Relaxed point defects in MgInAlO4 (Cmcm)

Each is one defect in a periodic cell, named by the atoms that it adds and removes. Nearby atoms may have rearranged, and its site needn't be the most stable one. Unless it was free, the lattice is the bulk crystal's, which may come from another functional.

Mg in place of one Al atom (Al11In12Mg13O48, charge -1), loosely relaxed in r2SCAN:
84
Lattice="8.6629 -4.3943 0 0 8.7885 6.3838 0 -8.7885 6.3838" pbc="T T T"
O 4.422 -4.277 1.596
O 7.111 -4.264 1.595
Al 5.766 -3.058 1.596
Mg 2.869 -1.404 1.595
O 1.526 0.131 1.594
O 8.651 -6.496 3.038
O 5.722 -2.137 3.065
O 2.901 2.262 3.06
In 2.887 -4.398 3.197
In 8.659 -4.382 3.194
In 5.784 -0.012 3.175
O 5.778 -6.676 3.333
O 2.855 -2.285 3.33
O 8.647 -2.274 3.322
O 7.318 -8.925 4.775
Mg 2.925 -7.381 4.787
Al -0.001 -5.735 4.793
Al 5.786 -5.726 4.793
O 1.344 -4.531 4.775
O 4.415 -4.537 4.795
O 7.091 -4.483 4.758
Mg 0 -2.995 4.756
Mg 5.735 -2.987 4.797
Al 2.876 -1.331 4.786
O 1.573 -0.086 4.754
O 4.247 -0.141 4.787
O 7.318 -0.136 4.802
Mg 2.927 1.409 4.785
Al 0 3.054 4.783
Al 5.786 3.062 4.785
O 1.345 4.258 4.8
O 4.416 4.253 4.782
Mg 0.002 5.793 4.815
O 5.768 -6.677 6.246
O 2.932 -2.28 6.241
O 0.015 2.118 6.247
O 5.779 2.113 6.246
O 2.856 6.503 6.245
O 8.648 -11.063 6.254
In 8.658 -13.171 6.38
In 5.784 -8.801 6.401
In 2.876 -4.407 6.401
O 0.02 -2.02 6.371
In 0.004 0.014 6.365
In 5.775 -0.005 6.38
In 2.887 4.39 6.379
O 5.723 -10.925 6.511
O 2.904 -6.527 6.512
O 5.797 -2.111 6.526
O 2.907 2.28 6.521
O 8.653 2.291 6.534
O 7.229 -8.763 7.981
O 4.206 -8.676 7.979
Al 2.881 -7.454 7.978
Mg 8.659 -7.404 7.977
Mg 0.004 -5.76 7.98
Mg 5.808 -5.804 7.982
O 1.432 -4.36 7.98
O 4.457 -4.276 7.979
O 7.129 -4.253 7.979
Al 5.781 -3.06 7.98
Mg 2.861 -1.413 7.978
Mg 8.656 -1.412 7.98
O 1.557 0.142 7.978
O 4.238 0.122 7.979
O 7.319 0.127 7.98
Al 2.898 1.335 7.978
Al 8.661 1.337 7.978
Mg 5.78 2.99 7.982
O 1.339 4.518 7.979
O 5.793 -2.112 9.435
O 2.906 2.279 9.436
In 2.878 -4.407 9.558
O 0.01 -2.02 9.583
In 0.005 0.014 9.592
In 5.775 -0.005 9.58
O 5.762 -6.678 9.717
O 2.926 -2.28 9.716
O 0.014 2.118 9.713
O 7.091 -4.484 11.201
Mg 5.737 -2.988 11.164
Al 2.877 -1.332 11.172
O 1.572 -0.089 11.202
O 4.247 -0.141 11.172

Mg in place of one In atom (Al12In11Mg13O48, charge -1), relaxed in r2SCAN:
84
Lattice="8.6629 -4.3943 0 0 8.7885 6.3838 0 -8.7885 6.3838" pbc="T T T"
O 4.45 -4.284 1.598
O 7.144 -4.238 1.571
Al 5.795 -3.062 1.597
Mg 2.826 -1.391 1.565
O 1.526 0.148 1.569
O 0.003 -2.124 3.076
O 5.777 -2.116 3.063
In 0.004 0.004 3.127
O 2.889 2.282 3.061
In 2.896 -4.399 3.184
In 5.777 -0.004 3.183
O 5.784 -6.67 3.302
O 2.885 -2.28 3.305
O 0.001 2.129 3.318
Al 8.66 -10.149 4.79
O 7.312 -8.927 4.791
Mg 2.799 -7.4 4.815
Mg 8.656 -7.397 4.799
Al 5.777 -5.733 4.768
O 1.347 -4.531 4.786
O 4.44 -4.513 4.784
O 7.128 -4.528 4.778
Mg 5.797 -2.991 4.793
Al 2.882 -1.339 4.768
O 1.542 -0.126 4.779
O 4.232 -0.136 4.784
O 7.32 -0.11 4.791
Mg 2.895 1.404 4.793
Al 0.004 3.076 4.773
Al 5.8 3.059 4.78
O 1.349 4.282 4.795
O 4.443 4.265 4.782
Mg 0.01 5.853 4.841
O 0.014 -6.739 6.202
O 5.8 -6.674 6.231
O 2.887 -2.281 6.231
O 8.649 -2.275 6.229
O 5.737 2.098 6.23
O 2.899 6.494 6.231
In 5.751 -8.79 6.38
In 2.89 -4.395 6.38
In 0 -0.002 6.381
In 5.775 -0.002 6.384
In 2.913 4.393 6.384
O 5.76 -10.89 6.531
O 2.925 -6.495 6.531
O 0.016 -2.121 6.534
O 5.777 -2.115 6.53
O 2.865 2.277 6.531
O 8.647 2.343 6.561
Mg 8.655 -10.249 7.923
Mg 5.865 3.003 7.946
O 4.221 -8.661 7.981
O 7.315 -8.678 7.967
Al 2.864 -7.456 7.982
Al 8.66 -7.473 7.99
Mg 5.77 -5.801 7.969
O 1.344 -4.287 7.972
O 4.433 -4.26 7.979
O 7.121 -4.27 7.984
Al 5.782 -3.057 7.994
Mg 2.866 -1.406 7.969
O 1.535 0.131 7.985
O 4.224 0.117 7.979
O 7.318 0.134 7.978
Al 2.887 1.336 7.994
Mg 0.007 3 7.965
O 1.351 4.529 7.973
Al 0.004 5.753 7.973
O 8.661 -6.527 9.445
O 5.778 -2.117 9.457
O 2.88 2.273 9.459
In 2.888 -4.394 9.578
In 8.659 -4.403 9.636
In 5.767 0.001 9.578
O 5.772 -6.679 9.701
O 2.885 -2.281 9.699
O 8.66 -2.274 9.688
O 7.137 -4.544 11.194
Mg 5.84 -3.005 11.198
Al 2.869 -1.334 11.165
O 1.52 -0.158 11.191
O 4.214 -0.112 11.165
Mg 0 0 12.764

Al in place of one O atom (Al13In12Mg12O47, charge +1), loosely relaxed in r2SCAN:
84
Lattice="8.6629 -4.3943 0 0 8.7885 6.3838 0 -8.7885 6.3838" pbc="T T T"
In 8.632 -4.412 0.029
Al 5.622 -3.093 1.542
O 4.361 -4.299 1.575
O 7.099 -4.174 1.583
Mg 2.801 -1.475 1.645
O 1.477 0.044 1.625
O 4.166 0.074 1.615
Mg 7.787 -1.694 1.738
O 5.923 -2.023 2.885
O 2.861 2.274 3.025
O 0.025 -2.166 3.085
In 0.048 -0.062 3.221
In 5.719 0.093 3.202
O 5.833 -6.649 3.299
In 2.892 -4.372 3.297
O 2.913 -2.263 3.415
O 8.556 -2.341 3.413
O 4.779 -4.298 4.472
Al 8.377 -10.144 4.737
Mg 2.865 -7.452 4.75
Al 5.869 -5.681 4.736
Mg 6.23 -2.89 4.654
O 7.172 -8.852 4.819
Mg 8.605 -7.391 4.832
O 1.128 -4.642 4.832
Al 2.925 -1.201 4.791
O 7.275 -0.206 4.807
O 1.589 -0.023 4.77
O 4.275 -0.024 4.765
Mg 8.584 1.367 4.831
Mg 2.932 1.51 4.799
Al 0.03 3.051 4.825
Al 5.737 3.096 4.809
O 4.346 4.231 4.787
O 1.318 4.274 4.802
O 7.309 -4.611 4.852
O 5.654 -6.586 6.219
O 5.784 2.104 6.243
In 3.682 -3.844 6.305
O 8.626 -2.297 6.275
O 2.94 6.503 6.291
In 5.645 -8.722 6.384
O 0.059 -6.422 6.373
O 2.954 -1.888 6.353
In 0.146 -0.033 6.437
In 5.756 -0.038 6.405
In 2.845 4.391 6.362
O 5.889 -10.881 6.516
O 2.652 -6.74 6.51
Al 1.614 -5.31 6.496
O 5.723 -2.242 6.492
O 0.071 -2.18 6.588
O 2.846 2.295 6.555
O 8.658 2.261 6.554
O 7.215 -8.587 7.968
Al 2.818 -7.546 8.029
Mg 5.867 -5.78 7.996
O 7.236 -4.274 7.978
Al 0.016 -3.151 8.04
O 7.332 0.068 7.972
O 4.259 0.204 8.019
Al 8.653 1.298 8.004
Al 2.908 1.398 8.023
Mg 0.078 2.962 8.007
Mg 5.772 3 7.957
O 1.37 4.528 8.039
Al 5.945 -3.026 8.066
Mg 2.899 -1.286 8.128
O 1.565 0.199 8.093
O 4.633 -4.221 8.215
In 2.683 -4.394 9.365
O 0.013 -2.168 9.48
O 5.845 -2.042 9.484
O 2.902 2.328 9.497
In 8.636 -4.445 9.616
In 5.756 0.051 9.567
O 5.812 -6.619 9.729
O 8.606 -2.332 9.734
O 2.9 -2.297 9.759
O 7.081 -4.452 11.231
Mg 5.572 -2.981 11.159
Al 2.831 -1.365 11.217
O 1.482 -0.154 11.217
O 4.175 -0.153 11.167

Al in place of one O atom (Al13In12Mg12O47, charge +3), loosely relaxed in r2SCAN:
84
Lattice="8.6629 -4.3943 0 0 8.7885 6.3838 0 -8.7885 6.3838" pbc="T T T"
Al 5.647 -3.171 1.419
O 7.145 -4.251 1.523
O 1.385 0.063 1.484
Mg 2.799 -1.432 1.641
Mg 7.766 -1.779 1.834
O 5.964 -2.134 2.819
O 0.141 -2.122 2.891
O 2.99 2.278 2.853
In 8.634 -4.461 3.194
In 2.932 -4.412 3.154
In 5.659 -0.008 3.187
O 3.124 -2.29 3.339
O 0.037 2.014 3.445
O 5.9 -6.705 3.479
Mg 5.866 -3.019 4.65
Mg 8.632 1.297 4.588
Mg 2.914 -7.371 4.707
Mg 8.628 -7.273 4.675
O 1.418 -4.336 4.729
O 1.569 -0.174 4.73
O 7.284 -0.218 4.706
O 4.255 -0.066 4.747
Mg 2.845 1.447 4.652
Al 5.788 3.048 4.686
O 7.328 -8.836 4.805
O 4.518 -4.546 4.788
Al 2.96 -1.326 4.779
O 1.336 4.202 4.765
Al 5.842 -5.755 4.948
O 7.23 -4.611 4.853
Al 8.659 -1.397 4.893
Al 0.087 -5.532 5.003
O 5.9 2.093 6.155
In 2.984 -4.272 6.306
O 2.881 -2.176 6.276
In 2.898 4.328 6.291
O 3.124 6.468 6.339
O 6.087 -10.936 6.446
In 5.752 -8.806 6.358
O 5.83 -2.209 6.41
In 5.84 -0.065 6.37
In 0.172 0.012 6.383
O 0.031 2.113 6.398
O 2.942 2.219 6.412
In 8.559 4.071 6.351
O 0.15 6.446 6.366
O 3.065 -6.486 6.478
O 8.602 -6.732 6.633
O 5.94 -6.576 6.578
O 0.283 -5.59 6.772
Al 0.385 -3.853 7.569
Al 2.601 -7.492 7.835
O 4.146 -8.598 7.929
O 4.438 -4.219 7.932
Al 5.896 -3.202 7.864
Al 2.964 1.339 7.904
O 4.436 4.378 7.914
Al 0.078 5.612 7.887
Al 7.268 -6.429 8.027
Mg 4.621 -6.139 8.018
O 7.268 -4.493 7.957
Mg 2.976 -1.406 8.046
O 1.615 0.133 8.009
O 4.331 0.146 7.964
O 7.362 0.09 7.983
Mg 5.757 2.844 8.013
O 1.414 4.43 7.972
O 7.252 -8.495 8.062
Mg 0.022 2.921 8.2
O 8.612 -6.525 9.271
O 6 -2.172 9.288
In 2.643 -4.286 9.394
O 2.98 2.273 9.368
O 5.918 -6.586 9.458
In 0.155 0.008 9.64
In 5.84 -0.047 9.56
O 2.946 -2.222 9.802
O 0.153 2.107 10.066
O 4.433 -4.567 11.039
Mg 5.781 -3.013 11.026
O 7.169 -4.546 11.134
O 4.287 -0.119 11.183
Al 2.945 -1.346 11.285
O 1.58 -0.134 11.308

Al in place of one O atom (Al13In12Mg12O47, charge +5), loosely relaxed in r2SCAN:
84
Lattice="8.6629 -4.3943 0 0 8.7885 6.3838 0 -8.7885 6.3838" pbc="T T T"
O 7.142 -4.277 1.55
Al 5.682 -3.165 1.481
O 1.354 0.138 1.458
O 4.467 -4.406 1.577
Mg 2.675 -1.419 1.719
Mg 7.804 -1.697 1.864
O 0.281 -2.045 2.69
O 6.016 -2.108 2.862
O 2.976 2.37 2.876
In 2.945 -4.399 3.144
In 8.655 -4.398 3.175
In 5.632 -0.018 3.241
O 3.164 -2.305 3.383
O 0.132 2.057 3.394
O 6.191 -6.806 3.597
Mg 8.302 -7.146 4.344
Mg 0.045 5.683 4.469
Mg 2.928 -7.387 4.708
O 1.416 -4.31 4.73
Mg 5.908 -3.001 4.678
O 1.568 -0.186 4.725
O 7.32 -0.21 4.681
Mg 2.834 1.416 4.679
O 1.417 4.202 4.72
O 4.581 -4.568 4.754
O 7.253 -4.594 4.823
Al 2.925 -1.369 4.834
O 4.24 -0.101 4.815
Al 0.045 3.018 4.847
Al 5.875 3.013 4.763
O 4.55 4.241 4.791
Al 0.21 -5.614 4.909
Al 5.889 -5.756 5.001
O 7.466 -8.838 5.079
In 3.064 -4.291 6.201
O 5.949 2.073 6.239
O 2.795 -2.258 6.336
O 0.022 2.115 6.331
O 0.201 6.391 6.258
In 5.497 -8.849 6.446
In 5.86 -0.076 6.383
In 0.152 0.018 6.371
O 2.965 2.235 6.418
In 8.568 4.007 6.38
In 2.919 4.337 6.386
O 3.119 6.5 6.388
O 6.107 -10.901 6.519
O 8.494 -6.649 6.468
O 3.053 -6.44 6.473
O 5.783 -2.222 6.46
O 5.885 -6.593 6.6
Al 8.376 -8.37 6.668
O 0.377 -5.626 6.742
Al 0.1 5.583 7.785
Al 2.514 -7.385 7.853
O 7.196 -4.484 7.949
Al 5.851 -3.206 7.913
Al 2.985 1.345 7.907
O 4.061 -8.534 8.015
O 7.169 -8.479 7.964
Mg 4.626 -6.176 8.045
O 4.321 -4.216 7.981
O 4.316 0.112 7.984
O 7.378 0.07 8.039
O 1.601 0.178 7.994
O 1.42 4.391 7.964
Al 7.283 -6.418 8.059
Mg 2.879 -1.403 8.064
Mg 5.808 2.844 8.089
Mg 0.041 2.895 8.118
O 8.605 -6.429 9.26
O 5.926 -2.204 9.373
O 3.104 2.277 9.385
O 5.909 -6.604 9.514
In 5.783 -0.106 9.552
In 0.152 0.008 9.636
In 3.025 -4.319 9.716
O 2.815 -2.271 9.81
O 0.153 2.102 9.961
Mg 5.904 -3.01 11.138
O 4.259 -0.155 11.148
O 7.212 -4.541 11.175
Al 2.877 -1.37 11.304
O 1.582 -0.103 11.309

Al in place of one O atom (Al13In12Mg12O47, charge +2, atomic moments summing to 0.6 μB), relaxed in r2SCAN:
84
Lattice="8.6629 -4.3943 0 0 8.7885 6.3838 0 -8.7885 6.3838" pbc="T T T"
O 4.353 -4.329 1.586
O 7.092 -4.167 1.578
Al 5.584 -3.105 1.583
Mg 2.777 -1.447 1.604
O 1.485 0.09 1.593
O 4.163 0.098 1.612
Mg 7.699 -1.741 1.686
O 5.912 -2.055 2.934
O 0.051 -2.146 3.066
O 2.894 2.275 3.079
In 0.033 -0.034 3.198
In 5.693 0.076 3.206
O 5.844 -6.644 3.293
In 2.868 -4.383 3.267
O 8.6 -2.312 3.322
O 2.927 -2.277 3.36
O 4.663 -4.339 4.599
Al 8.43 -10.132 4.697
Al 5.846 -5.688 4.737
Mg 6.196 -2.878 4.725
O 7.219 -8.848 4.804
Mg 2.886 -7.412 4.804
Mg 8.629 -7.371 4.82
O 7.259 -4.582 4.811
Al 2.895 -1.235 4.752
O 7.262 -0.209 4.787
O 4.258 -0.069 4.791
O 1.572 -0.037 4.751
Mg 8.561 1.373 4.794
Mg 2.93 1.476 4.84
Al 0.027 3.054 4.753
Al 5.768 3.092 4.806
O 4.38 4.237 4.817
O 1.324 4.28 4.766
O 1.21 -4.622 4.903
O 5.621 -6.589 6.218
O 8.538 -2.297 6.2
O 5.766 2.101 6.237
O 0.055 -6.453 6.334
O 2.793 -1.984 6.296
O 2.985 6.492 6.262
In 5.66 -8.713 6.379
In 3.714 -3.822 6.406
In 0.12 -0.016 6.402
In 5.766 -0.03 6.406
In 2.824 4.389 6.376
In 8.634 4.37 6.399
O 0.005 6.649 6.532
O 5.911 -10.866 6.586
O 2.701 -6.593 6.561
O 8.593 -6.533 6.565
Al 1.5 -5.297 6.603
O 5.625 -2.263 6.558
O 2.781 2.299 6.575
Mg 0.075 2.955 7.943
O 7.192 -8.602 7.977
Al 2.83 -7.502 8.047
Al 8.634 -7.54 7.982
Mg 5.957 -5.809 7.984
O 7.265 -4.253 7.994
O 7.319 0.072 7.96
O 4.247 0.181 8.004
Al 8.642 1.302 7.992
Al 2.902 1.391 8.041
Mg 5.781 2.995 7.95
O 1.352 4.522 8.025
Al 5.969 -3.031 8.125
Mg 2.866 -1.304 8.075
O 1.557 0.19 8.055
O 4.682 -4.272 8.24
O 0.086 -2.185 9.432
In 2.861 -4.411 9.504
O 5.886 -2.049 9.541
O 2.928 2.317 9.515
In 0.018 -0.044 9.609
In 5.758 0.05 9.571
O 5.872 -6.635 9.735
O 2.95 -2.303 9.725
O 0.01 2.087 9.692
O 7.108 -4.458 11.217
Mg 5.604 -2.963 11.227
Al 2.855 -1.361 11.189
O 1.514 -0.144 11.216
O 4.196 -0.139 11.17

Al in place of one O atom (Al13In12Mg12O47, charge +4, atomic moments summing to 0.6 μB), loosely relaxed in r2SCAN:
84
Lattice="8.6629 -4.3943 0 0 8.7885 6.3838 0 -8.7885 6.3838" pbc="T T T"
Al 5.7 -3.182 1.414
O 7.146 -4.316 1.501
O 1.375 0.052 1.481
Mg 2.809 -1.432 1.663
Mg 7.788 -1.677 1.822
O 5.986 -2.128 2.806
O 0.137 -2.114 2.851
O 2.983 2.299 2.869
In 2.945 -4.416 3.147
In 8.609 -4.451 3.181
In 5.636 -0.013 3.193
O 3.149 -2.296 3.358
O 0.065 2.024 3.407
O 5.905 -6.714 3.477
Mg 0.017 5.661 4.538
Mg 8.594 -7.254 4.632
Mg 5.822 -3.005 4.633
Mg 2.897 -7.391 4.706
O 1.415 -4.31 4.681
O 1.556 -0.188 4.727
O 7.306 -0.224 4.682
Mg 2.829 1.413 4.665
Al 5.821 3.026 4.692
O 1.385 4.177 4.738
O 7.318 -8.83 4.823
O 4.49 -4.554 4.783
O 7.199 -4.573 4.83
Al 2.936 -1.354 4.806
O 4.246 -0.093 4.769
Al 5.829 -5.739 4.926
Al 0.015 2.983 4.875
Al 0.103 -5.471 5.064
O 5.918 2.074 6.156
In 2.934 -4.313 6.266
O 2.79 -2.226 6.308
In 2.905 4.325 6.348
O 0.181 6.384 6.327
In 5.728 -8.805 6.352
O 5.779 -2.222 6.411
In 5.86 -0.079 6.367
In 0.144 0.017 6.364
O 0.026 2.115 6.397
O 2.955 2.218 6.408
In 8.582 4.002 6.36
O 3.161 6.464 6.357
O 6.227 -10.937 6.464
O 2.997 -6.492 6.482
O 8.517 -6.641 6.564
O 5.88 -6.538 6.559
O 0.405 -5.312 6.868
Al 0.287 -3.615 7.662
O 4.123 -8.565 7.939
Al 2.56 -7.487 7.859
O 4.371 -4.234 7.935
Al 5.858 -3.204 7.867
Al 2.965 1.333 7.9
O 4.46 4.383 7.922
Al 0.081 5.59 7.87
O 7.149 -8.456 8.017
Al 7.162 -6.373 7.983
Mg 4.573 -6.178 7.987
O 7.244 -4.48 7.991
Mg 2.997 -1.407 8.048
O 1.601 0.127 8.007
O 4.326 0.137 7.962
O 7.366 0.064 7.99
Mg 5.776 2.833 8.01
O 1.418 4.412 7.977
Mg 0.035 2.905 8.232
O 8.648 -6.698 9.101
O 5.942 -2.184 9.293
O 5.902 -6.56 9.444
O 2.941 2.261 9.368
In 2.914 -4.314 9.596
In 5.839 -0.051 9.561
In 0.191 0.005 9.624
O 2.855 -2.24 9.797
O 0.1 2.102 10.166
Mg 5.99 -3.009 11.042
O 7.248 -4.631 11.094
O 4.523 -4.522 11.091
O 4.281 -0.134 11.179
Al 2.958 -1.371 11.293
O 1.578 -0.176 11.289

Al in place of one Mg atom (Al13In12Mg11O48, charge +1), relaxed in r2SCAN:
84
Lattice="8.6629 -4.3943 0 0 8.7885 6.3838 0 -8.7885 6.3838" pbc="T T T"
O 4.435 -4.283 1.596
O 7.127 -4.289 1.595
Al 5.776 -3.079 1.596
Mg 2.869 -1.44 1.596
O 1.539 0.109 1.597
O 0.017 -2.142 3.05
O 5.802 -2.132 3.055
O 0.006 2.213 3.148
O 2.887 2.258 3.058
In 2.886 -4.419 3.19
In 8.66 -4.422 3.173
In 5.737 -0.029 3.211
O 5.796 -6.704 3.334
O 2.904 -2.308 3.337
Al 8.661 -1.337 4.73
Al 8.661 -10.127 4.846
O 7.313 -8.936 4.818
Mg 2.91 -7.4 4.778
Mg 8.66 -7.402 4.783
Al 5.795 -5.755 4.789
O 4.442 -4.555 4.79
O 1.348 -4.542 4.817
O 7.133 -4.521 4.764
Mg 5.748 -3.007 4.788
Al 2.867 -1.36 4.794
O 4.22 -0.159 4.805
O 1.529 -0.127 4.763
O 7.313 -0.147 4.759
Mg 2.91 1.388 4.797
Mg 8.661 1.387 4.792
Al 5.795 3.033 4.789
O 1.349 4.247 4.759
O 4.442 4.233 4.788
O 8.658 -2.297 6.179
O 5.795 2.085 6.243
O 2.903 6.481 6.238
O 5.796 -6.703 6.257
O 2.843 -2.31 6.259
In 5.738 -8.818 6.365
O 0.005 -6.576 6.428
In 2.914 -4.423 6.366
In -0.001 -0.013 6.376
In 5.784 -0.024 6.389
In 2.886 4.37 6.386
In 8.661 4.367 6.402
O 5.801 -10.92 6.52
O 2.887 -6.531 6.518
O 8.653 -6.526 6.52
O 5.754 -2.133 6.518
O 2.89 2.267 6.521
O 0.018 6.646 6.525
Al 8.655 -10.107 7.98
O 7.387 -8.776 7.981
O 4.236 -8.687 7.98
Al 2.888 -7.474 7.98
Al 8.661 -7.447 7.979
Mg 5.769 -5.806 7.981
O 1.267 -4.386 7.98
O 4.417 -4.283 7.98
O 7.12 -4.269 7.979
Al 5.766 -3.067 7.98
Mg 2.907 -1.406 7.98
O 1.535 0.126 7.979
O 4.235 0.118 7.98
O 7.327 0.081 7.98
Al 2.894 1.327 7.98
Mg 0.013 2.936 7.98
Mg 5.767 2.962 7.981
O 1.35 4.485 7.98
Al 0.002 5.692 7.98
O 8.653 -6.526 9.438
O 5.754 -2.133 9.442
O 2.891 2.267 9.439
In 2.915 -4.423 9.594
In 0 -0.013 9.582
In 5.785 -0.024 9.571
O 5.796 -6.704 9.704
O 2.844 -2.31 9.7
O 8.658 -2.298 9.78
O 7.133 -4.523 11.195
Mg 5.749 -3.008 11.172
Al 2.868 -1.36 11.166
O 4.221 -0.158 11.155
O 1.53 -0.128 11.196

In in place of one O atom (Al12In13Mg12O47, charge +1), loosely relaxed in r2SCAN:
84
Lattice="8.6629 -4.3943 0 0 8.7885 6.3838 0 -8.7885 6.3838" pbc="T T T"
O 4.316 -4.335 1.602
O 7.041 -4.192 1.584
Mg 2.769 -1.47 1.571
O 1.461 0.037 1.608
O 4.126 0.068 1.63
Al 5.554 -3.114 1.661
O 0.012 -2.149 3.043
O 5.916 -2.048 2.983
O 2.865 2.29 3.064
O 8.584 -2.295 3.237
In 0 -0.033 3.165
In 5.674 0.067 3.203
O 5.838 -6.658 3.279
In 2.826 -4.384 3.303
O 2.925 -2.272 3.324
O 4.746 -4.292 4.485
Al 8.464 -10.141 4.652
Al 5.846 -5.68 4.707
O 1.147 -4.561 4.725
Mg 6.274 -2.872 4.742
Al 2.892 -1.231 4.712
O 1.574 -0.025 4.7
Al 0.054 3.067 4.668
O 1.368 4.277 4.716
O 7.182 -8.887 4.821
Mg 2.814 -7.411 4.798
Mg 8.562 -7.38 4.785
O 7.286 -4.603 4.809
O 7.297 -0.185 4.769
O 4.252 -0.056 4.785
Mg 8.622 1.378 4.782
Mg 2.921 1.479 4.826
Al 5.784 3.069 4.799
O 4.428 4.26 4.877
O 8.55 -2.298 6.112
O 8.546 -11.029 6.182
O 5.625 -6.573 6.192
O 5.747 2.091 6.235
O 2.925 6.489 6.219
O 2.83 -1.941 6.259
In 5.582 -8.705 6.364
In 3.838 -3.797 6.352
In 0.155 -0.025 6.37
In 5.774 -0.034 6.388
In 2.823 4.39 6.393
In 8.634 4.389 6.377
O 8.573 -6.535 6.541
O 8.639 2.264 6.516
O 2.649 -6.731 6.55
O 5.679 -2.262 6.582
O 2.782 2.292 6.567
O 5.824 -10.862 6.659
In 1.52 -4.978 6.933
Mg 7.676 -10.513 7.95
O 7.082 -8.574 7.95
O 7.3 -4.252 7.948
O 7.315 0.056 7.944
Mg 0.086 2.954 7.867
Mg 5.755 2.993 7.943
Al 2.792 -7.535 8.049
Al 8.525 -7.53 7.967
Mg 5.966 -5.813 7.97
Mg 2.883 -1.316 8.033
O 1.573 0.181 8.03
O 4.257 0.175 7.998
Al 8.624 1.305 7.972
Al 2.913 1.385 8.035
O 1.337 4.532 7.984
Al 6.016 -3.027 8.164
O 4.773 -4.274 8.321
O 0.003 -2.187 9.414
O 2.916 2.309 9.506
In 3.044 -4.406 9.578
O 8.639 -2.305 9.607
O 5.856 -2.058 9.583
In 0.021 -0.043 9.58
In 5.76 0.04 9.574
O 5.797 -6.638 9.72
O 2.895 -2.311 9.679
Al 2.853 -1.371 11.146
O 4.161 -0.131 11.139
O 7.112 -4.502 11.179
O 1.496 -0.184 11.158
Mg 5.734 -2.972 11.296

In in place of one O atom (Al12In13Mg12O47, charge +3), loosely relaxed in r2SCAN:
84
Lattice="8.6629 -4.3943 0 0 8.7885 6.3838 0 -8.7885 6.3838" pbc="T T T"
O 7.155 -4.29 1.569
Al 5.873 -3.046 1.575
O 1.523 0.132 1.635
O 4.484 -4.239 1.658
Mg 2.858 -1.368 1.716
O 0.177 -2.205 2.996
O 2.693 2.307 3.015
In 2.766 -4.484 3.121
O 5.874 -2.103 3.07
In 5.742 0.095 3.129
In 8.643 -4.501 3.16
O 5.878 -6.626 3.319
O 3.042 -2.34 3.429
In 7.77 -2.062 4.425
O 7.241 -9.05 4.734
Mg 8.476 -7.437 4.726
O 4.321 -4.599 4.732
O 1.287 -4.536 4.746
Mg 4.807 -2.697 4.654
O 4.16 -0.188 4.729
O 7.192 -0.023 4.731
Mg 2.974 1.429 4.718
Al 5.858 3.083 4.719
Mg 2.89 -7.358 4.753
Al 5.764 -5.67 4.78
O 7.187 -4.563 4.801
Al 2.703 -1.288 4.809
O 1.48 -0.039 4.809
Mg 0.064 5.656 4.761
Al 0.001 -5.78 4.856
O 1.606 4.32 5.044
O 5.812 -6.704 6.196
O 3.047 -2.313 6.175
O 5.888 -2.153 6.227
O 5.575 2.188 6.185
In 3.494 4.828 6.243
O 8.633 -11.1 6.321
In 2.787 -4.448 6.339
In 5.725 0.055 6.308
O 2.832 6.734 6.315
O 5.679 -11.016 6.419
In 5.743 -8.835 6.351
In 8.623 -4.494 6.413
Al 1.274 3.267 6.423
O 2.849 -6.534 6.491
O 0.087 -2.206 6.466
O 8.612 -2.222 6.518
O 8.588 2.229 6.459
O 2.744 2.311 6.497
Al 5.687 -3.113 7.701
O 1.306 4.404 7.811
O 7.314 -8.746 7.944
Al 8.632 -7.505 7.945
Mg 5.736 -5.802 7.905
O 4.37 -4.279 7.861
O 7.084 -4.262 7.92
O 1.534 0.042 7.939
O 4.198 0.105 7.887
O 7.214 0.196 7.944
Al 2.842 1.274 7.946
Al 8.646 1.276 7.906
O 4.216 -8.65 7.977
Al 2.865 -7.449 7.952
Mg 0.105 -5.835 8.015
O 1.349 -4.278 8.003
Mg 2.876 -1.477 7.954
Mg 5.821 2.975 7.951
Mg 7.819 -1.663 8.271
O 5.937 -2.05 9.091
O 8.646 -6.591 9.421
O 2.896 2.232 9.375
In 2.911 -4.39 9.547
In 5.667 0.087 9.527
O 5.649 -6.617 9.645
In 0.045 -0.098 9.561
O 2.94 -2.286 9.728
O 8.612 -2.394 9.838
Mg 6.075 -2.891 10.933
O 4.608 -4.396 10.954
O 7.207 -4.551 11.136
Al 2.882 -1.276 11.146
O 1.555 -0.095 11.138
O 4.241 -0.103 11.113
In 0.047 -0.05 12.738
